Relaxed structures: Fm-3m ScSb(100) on Fm-3m CaSe(100)

5 cells of ScSb(100) on 5 of CaSe(100), with [03-1] along [01-3]; the film is strained by +0.8% and +0.8% in the plane and −0.1% along its normal. The learned potential PET-MAD placed the film on the substrate, for up to three pairs of terminations. DFT then relaxed up to 6 Å on each side of the interface, with the rest of the substrate held and the rest of the film rigid, and the same atoms of each slab alone.

The interface (35 Ca, 20 Sb, 20 Sc and 35 Se atoms), relaxed in r2SCAN+rVV10:
110
Lattice="4.1864 8.3727 0 -8.3727 4.1864 0 0 0 43.2" pbc="T T F"
Se -2.093 2.092 6.537
Se -6.279 6.279 6.537
Se -2.093 6.279 6.537
Se 2.094 6.279 6.537
Se -2.093 10.465 6.537
Ca -8.372 4.185 6.649
Ca -4.186 4.185 6.649
Ca 0.001 4.185 6.649
Ca -4.186 8.372 6.649
Ca 0.001 8.372 6.649
Ca -2.093 2.093 9.503
Se -4.188 4.186 9.544
Se -0.002 4.186 9.544
Ca -6.279 6.279 9.503
Ca -2.093 6.279 9.503
Ca 2.094 6.279 9.503
Se -4.188 8.372 9.544
Se -0.002 8.372 9.544
Se 4.185 8.372 9.544
Ca -2.093 10.466 9.503
Ca 0 0 12.482
Se -2.093 2.093 12.482
Ca -4.186 4.186 12.482
Ca 0 4.186 12.482
Se -6.279 6.279 12.482
Se -2.093 6.28 12.482
Se 2.093 6.279 12.482
Ca -4.186 8.373 12.482
Ca 0 8.373 12.482
Se -2.093 10.466 12.482
Se 0 0 15.442
Ca -2.093 2.093 15.442
Se -4.186 4.186 15.442
Se 0 4.186 15.442
Ca -6.279 6.279 15.442
Ca -2.093 6.28 15.442
Ca 2.093 6.279 15.442
Se -4.186 8.373 15.442
Se 0 8.373 15.442
Ca -2.093 10.466 15.442
Ca 0 0 18.402
Se -2.093 2.093 18.402
Ca -4.186 4.186 18.402
Ca 0 4.186 18.402
Se -6.279 6.279 18.402
Se -2.093 6.28 18.402
Se 2.093 6.279 18.402
Ca -4.186 8.373 18.402
Ca 0 8.373 18.402
Se -2.093 10.466 18.402
Ca -2.074 6.282 21.35
Se 0.004 8.372 21.321
Ca -2.088 10.447 21.35
Ca -2.11 2.092 21.355
Se -8.349 4.208 21.369
Se -4.204 4.207 21.367
Se 0.023 4.163 21.368
Ca -6.274 6.279 21.351
Ca 2.095 6.297 21.353
Se -4.207 8.354 21.366
Se -2.139 2.102 24.283
Ca -4.156 4.211 24.28
Ca -0.022 4.16 24.272
Se -2.043 6.277 24.263
Se 2.104 6.324 24.277
Ca -4.206 8.399 24.278
Ca 0.005 8.369 24.28
Se -2.093 10.414 24.265
Ca -4.155 12.533 24.274
Se -6.268 6.274 24.621
Sc -6.214 6.245 27.524
Sb -0.76 2.507 27.657
Sb -3.287 5.789 27.656
Sb 0.069 8.334 27.671
Sb -5.756 9.167 27.656
Sb -2.474 11.695 27.658
Sc -3.678 2.88 27.906
Sc -0.365 5.418 27.926
Sc 2.988 7.898 27.922
Sc -2.847 8.772 27.912
Sc -0.73 2.477 30.633
Sc -6.63 3.345 30.634
Sc -3.315 5.815 30.632
Sb -6.209 6.239 30.637
Sc 0.07 8.335 30.639
Sc -5.783 9.133 30.632
Sb -3.698 2.886 30.733
Sb -0.346 5.406 30.74
Sb 2.998 7.916 30.739
Sb -2.855 8.749 30.735
Sb -0.767 2.472 33.565
Sb -3.279 5.821 33.565
Sb 0.07 8.333 33.565
Sb -5.79 9.17 33.565
Sb -2.441 11.682 33.565
Sc -3.696 2.89 33.652
Sc -0.347 5.402 33.652
Sc -6.208 6.239 33.652
Sc 3.002 7.913 33.652
Sc -2.859 8.751 33.652
Sc -0.766 2.477 36.387
Sc -6.627 3.314 36.387
Sc -3.278 5.826 36.387
Sc 0.071 8.338 36.387
Sc -5.79 9.175 36.387
Sb -3.694 2.893 36.672
Sb -0.345 5.405 36.672
Sb -6.206 6.242 36.672
Sb 3.004 7.917 36.672
Sb -2.857 8.754 36.672

The strained slab of Fm-3m ScSb(100) alone (20 Sb and 20 Sc atoms), relaxed in r2SCAN+rVV10:
40
Lattice="4.1864 8.3727 0 -8.3727 4.1864 0 0 0 22.4" pbc="T T F"
Sb -0.765 2.47 6.691
Sb -3.277 5.819 6.691
Sb 0.072 8.331 6.691
Sb -5.789 9.169 6.691
Sb -2.44 11.68 6.691
Sc -3.696 2.889 6.953
Sc -0.347 5.401 6.953
Sc -6.208 6.239 6.953
Sc 3.002 7.913 6.953
Sc -2.859 8.75 6.953
Sc -0.767 2.467 9.678
Sc -3.279 5.816 9.678
Sc 0.07 8.328 9.678
Sc -5.791 9.166 9.678
Sc -2.442 11.677 9.678
Sb -3.698 2.886 9.793
Sb -0.349 5.398 9.793
Sb -6.21 6.235 9.793
Sb 3 7.91 9.793
Sb -2.861 8.747 9.793
Sb -0.77 2.463 12.625
Sb -3.282 5.812 12.625
Sb 0.067 8.324 12.625
Sb -5.794 9.161 12.625
Sb -2.445 11.673 12.625
Sc -3.699 2.881 12.712
Sc -0.35 5.393 12.712
Sc -6.211 6.23 12.712
Sc 2.999 7.904 12.712
Sc -2.862 8.742 12.712
Sc -0.769 2.468 15.447
Sc -3.281 5.817 15.447
Sc 0.068 8.329 15.447
Sc -5.793 9.166 15.447
Sc -2.444 11.678 15.447
Sb -3.697 2.884 15.732
Sb -0.348 5.396 15.732
Sb -6.209 6.233 15.732
Sb 3.001 7.908 15.732
Sb -2.86 8.745 15.732
